Relaxed point defects in SrGaP (Pnma)

Each is one defect in a periodic cell, named by the atoms that it adds and removes. Nearby atoms may have rearranged, and its site needn't be the most stable one. Unless it was free, the lattice is the bulk crystal's, which may come from another functional.

One Ga vacancy (Ga15P16Sr16), relaxed in r2SCAN:
47
Lattice="0 7.8813 7.635 -9.6868 0 -7.635 -19.3737 -15.7626 -15.27" pbc="T T T"
Ga -26.041 -12.912 -18.533
Sr -24.102 -10.878 -17.078
P -26.408 -8.973 -16.044
Ga -21.133 -12.778 -15.82
Ga -21.213 -8.894 -15.828
P -22.206 -10.829 -14.634
Sr -24.535 -8.859 -13.545
Sr -19.448 -12.783 -13.265
Sr -19.553 -8.837 -13.235
P -17.301 -10.871 -12.152
Ga -22.48 -6.896 -12.035
P -17.322 -6.896 -12.027
Ga -16.334 -8.944 -10.897
Ga -16.334 -4.848 -10.897
P -21.389 -8.814 -10.769
P -21.389 -4.978 -10.769
Sr -19.178 -2.972 -9.692
Sr -14.464 -6.896 -9.486
Sr -18.911 -6.896 -9.408
Sr -14.415 -2.914 -9.443
P -16.721 -4.82 -8.409
Ga -11.526 -4.898 -8.193
Ga -11.446 -1.014 -8.185
P -16.51 -0.91 -8.232
Ga -17.566 -2.859 -7.144
P -12.555 -6.896 -7.032
P -12.52 -2.964 -6.999
Sr -14.849 -4.933 -5.91
Sr -14.647 -0.987 -5.776
Sr -9.866 -4.955 -5.6
Sr -9.762 -1.009 -5.63
P -7.614 -2.922 -4.517
Ga -12.735 -3.037 -4.351
Ga -12.679 0.985 -4.351
P -7.767 0.985 -4.395
Ga -6.667 -0.88 -3.263
P -11.724 -1.024 -3.214
P -11.724 2.994 -3.214
Sr -9.491 4.942 -2.057
Sr -9.575 0.985 -1.941
Sr -4.562 0.985 -1.753
P -6.823 2.88 -0.597
Ga -7.879 4.83 0.491
Ga -7.846 0.985 0.6
P -2.658 0.985 0.695
Sr -4.96 2.958 1.859
Ga -3.048 5.008 3.284
